Relaxed structures from a DFT study of CH3NCCH2 adsorbed on Si-terminated NiSi2(111)

They can include metastable forms and reference structures, such as a clean host or a free molecule. Learned potentials proposed many of the starting structures, and made any amorphous part.

A slab (C3H5NNi36Si72), relaxed in rev-vdW-DF2 with the first 54 atoms held:
117
Lattice="11.5344 0 0 -5.7672 9.9891 0 0 0 27.5" pbc="T T F"
Si 0 2.22 6
Si 3.845 2.22 6
Si 7.69 2.22 6
Si -1.922 5.55 6
Si 1.922 5.55 6
Si 5.767 5.55 6
Si -3.845 8.879 6
Si 0 8.879 6
Si 3.845 8.879 6
Ni 1.922 1.11 6.785
Ni 5.767 1.11 6.785
Ni 9.612 1.11 6.785
Ni 0 4.44 6.785
Ni 3.845 4.44 6.785
Ni 7.69 4.44 6.785
Ni -1.922 7.769 6.785
Ni 1.922 7.769 6.785
Ni 5.767 7.769 6.785
Si 0 0 7.57
Si 3.845 0 7.57
Si 7.69 0 7.57
Si -1.922 3.33 7.57
Si 1.922 3.33 7.57
Si 5.767 3.33 7.57
Si -3.845 6.659 7.57
Si 0 6.659 7.57
Si 3.845 6.659 7.57
Si 1.922 1.11 9.139
Si 5.767 1.11 9.139
Si 9.612 1.11 9.139
Si 0 4.44 9.139
Si 3.845 4.44 9.139
Si 7.69 4.44 9.139
Si -1.922 7.769 9.139
Si 1.922 7.769 9.139
Si 5.767 7.769 9.139
Ni 0 0 9.924
Ni 3.845 0 9.924
Ni 7.69 0 9.924
Ni -1.922 3.33 9.924
Ni 1.922 3.33 9.924
Ni 5.767 3.33 9.924
Ni -3.845 6.659 9.924
Ni 0 6.659 9.924
Ni 3.845 6.659 9.924
Si 0 2.22 10.709
Si 3.845 2.22 10.709
Si 7.69 2.22 10.709
Si -1.922 5.55 10.709
Si 1.922 5.55 10.709
Si 5.767 5.55 10.709
Si -3.845 8.879 10.709
Si 0 8.879 10.709
Si 3.845 8.879 10.709
Si -1.891 3.31 12.275
Si 1.958 3.314 12.275
Si 5.788 3.296 12.266
Si -3.808 6.642 12.281
Si 0.034 6.641 12.277
Si 3.87 6.642 12.273
Si -5.734 9.979 12.278
Si -1.887 9.973 12.284
Si 1.933 9.968 12.268
Ni 5.793 5.498 13.035
Ni 3.849 8.877 13.037
Ni 0.04 2.21 13.059
Ni 3.874 2.204 13.087
Ni 7.711 2.194 13.05
Ni -1.883 5.527 13.051
Ni 1.961 5.532 13.065
Ni 0.031 8.85 13.094
Ni -3.798 8.873 13.064
Si 5.79 7.744 13.72
Si 9.643 1.098 13.825
Si 7.728 4.413 13.824
Si 1.954 1.093 13.881
Si 5.797 1.085 13.876
Si 0.043 4.427 13.861
Si 3.877 4.421 13.885
Si -1.895 7.738 13.884
Si 1.962 7.746 13.889
Si 0.062 2.225 15.445
Si 7.734 2.18 15.431
Si -1.83 5.501 15.437
Si 5.826 5.507 15.399
Si 3.886 8.873 15.409
Si 3.904 2.211 15.482
Si 1.984 5.523 15.455
Si 0.067 8.834 15.492
Si -3.767 8.872 15.473
Ni 5.823 7.756 15.939
Ni 9.67 1.106 16.109
Ni 7.767 4.4 16.109
Ni 1.971 1.101 16.195
Ni 5.814 1.072 16.183
Ni 0.077 4.422 16.173
Ni 3.93 4.46 16.214
Ni -1.877 7.708 16.199
Ni 2.032 7.729 16.215
Si -1.867 3.306 16.891
Si 1.993 3.321 16.91
Si 5.85 3.316 16.912
Si 0.07 6.636 16.92
Si 7.661 6.596 16.883
Si -1.881 9.948 16.938
Si 5.789 9.947 16.907
Si 2.002 9.974 16.921
Si 4.011 6.679 17.042
C 5.536 7.553 17.945
N 6.66 6.783 18.331
C 5.381 8.94 18.534
H 4.348 9.205 18.81
H 6.044 9.132 19.39
C 6.984 6.539 19.727
H 7.797 5.8 19.776
H 6.104 6.127 20.249
H -4.221 7.45 20.258

A slab (C3H5NNi36Si72), relaxed in rev-vdW-DF2 with the first 54 atoms held:
117
Lattice="11.5344 0 0 -5.7672 9.9891 0 0 0 27.5" pbc="T T F"
Si 0 2.22 6
Si 3.845 2.22 6
Si 7.69 2.22 6
Si -1.922 5.55 6
Si 1.922 5.55 6
Si 5.767 5.55 6
Si -3.845 8.879 6
Si 0 8.879 6
Si 3.845 8.879 6
Ni 1.922 1.11 6.785
Ni 5.767 1.11 6.785
Ni 9.612 1.11 6.785
Ni 0 4.44 6.785
Ni 3.845 4.44 6.785
Ni 7.69 4.44 6.785
Ni -1.922 7.769 6.785
Ni 1.922 7.769 6.785
Ni 5.767 7.769 6.785
Si 0 0 7.57
Si 3.845 0 7.57
Si 7.69 0 7.57
Si -1.922 3.33 7.57
Si 1.922 3.33 7.57
Si 5.767 3.33 7.57
Si -3.845 6.659 7.57
Si 0 6.659 7.57
Si 3.845 6.659 7.57
Si 1.922 1.11 9.139
Si 5.767 1.11 9.139
Si 9.612 1.11 9.139
Si 0 4.44 9.139
Si 3.845 4.44 9.139
Si 7.69 4.44 9.139
Si -1.922 7.769 9.139
Si 1.922 7.769 9.139
Si 5.767 7.769 9.139
Ni 0 0 9.924
Ni 3.845 0 9.924
Ni 7.69 0 9.924
Ni -1.922 3.33 9.924
Ni 1.922 3.33 9.924
Ni 5.767 3.33 9.924
Ni -3.845 6.659 9.924
Ni 0 6.659 9.924
Ni 3.845 6.659 9.924
Si 0 2.22 10.709
Si 3.845 2.22 10.709
Si 7.69 2.22 10.709
Si -1.922 5.55 10.709
Si 1.922 5.55 10.709
Si 5.767 5.55 10.709
Si -3.845 8.879 10.709
Si 0 8.879 10.709
Si 3.845 8.879 10.709
Si -1.889 3.314 12.279
Si 1.949 3.307 12.279
Si 5.804 3.315 12.271
Si -3.811 6.645 12.274
Si 0.029 6.641 12.276
Si 3.873 6.636 12.273
Si -5.741 9.967 12.274
Si -1.888 9.971 12.271
Si 1.96 9.971 12.27
Ni 3.884 2.199 13.046
Ni 0.039 8.863 13.049
Ni 0.027 2.192 13.069
Ni 7.726 2.202 13.059
Ni -1.892 5.533 13.071
Ni 1.949 5.527 13.069
Ni 5.806 5.536 13.062
Ni 3.876 8.848 13.069
Ni -3.813 8.867 13.062
Si 5.81 1.091 13.843
Si 3.885 4.419 13.834
Si -1.886 7.755 13.842
Si 1.96 1.095 13.851
Si 9.642 1.079 13.855
Si 0.024 4.412 13.854
Si 7.726 4.419 13.86
Si 1.953 7.745 13.861
Si 5.803 7.75 13.861
Si 3.95 2.158 15.415
Si 7.765 2.201 15.438
Si 1.98 5.52 15.444
Si 5.82 5.525 15.448
Si -3.802 8.855 15.444
Si 0.056 8.9 15.421
Si 0.039 2.173 15.453
Si -1.874 5.537 15.461
Si 3.887 8.829 15.455
Ni 3.9 4.389 16.13
Ni -1.865 7.781 16.132
Ni 1.996 1.086 16.156
Ni 5.857 1.099 16.163
Ni 9.672 1.056 16.161
Ni 0.039 4.401 16.151
Ni 7.747 4.425 16.166
Ni 1.95 7.723 16.173
Ni 5.811 7.735 16.169
Si 2.018 3.268 16.852
Si 5.814 3.314 16.889
Si 3.89 6.613 16.926
Si -3.78 6.656 16.912
Si 0.02 6.688 16.931
Si 1.977 9.938 16.891
Si -5.694 9.957 16.912
Si -1.852 9.979 16.908
Si 9.622 3.259 16.974
C 0.349 4.57 18.061
N 1.407 3.87 18.462
C -0.181 5.778 18.69
H -1.276 5.774 18.8
H 0.319 6.171 19.586
C 2.071 3.98 19.758
H 2.765 4.836 19.774
H 2.645 3.061 19.935
H 1.324 4.098 20.554
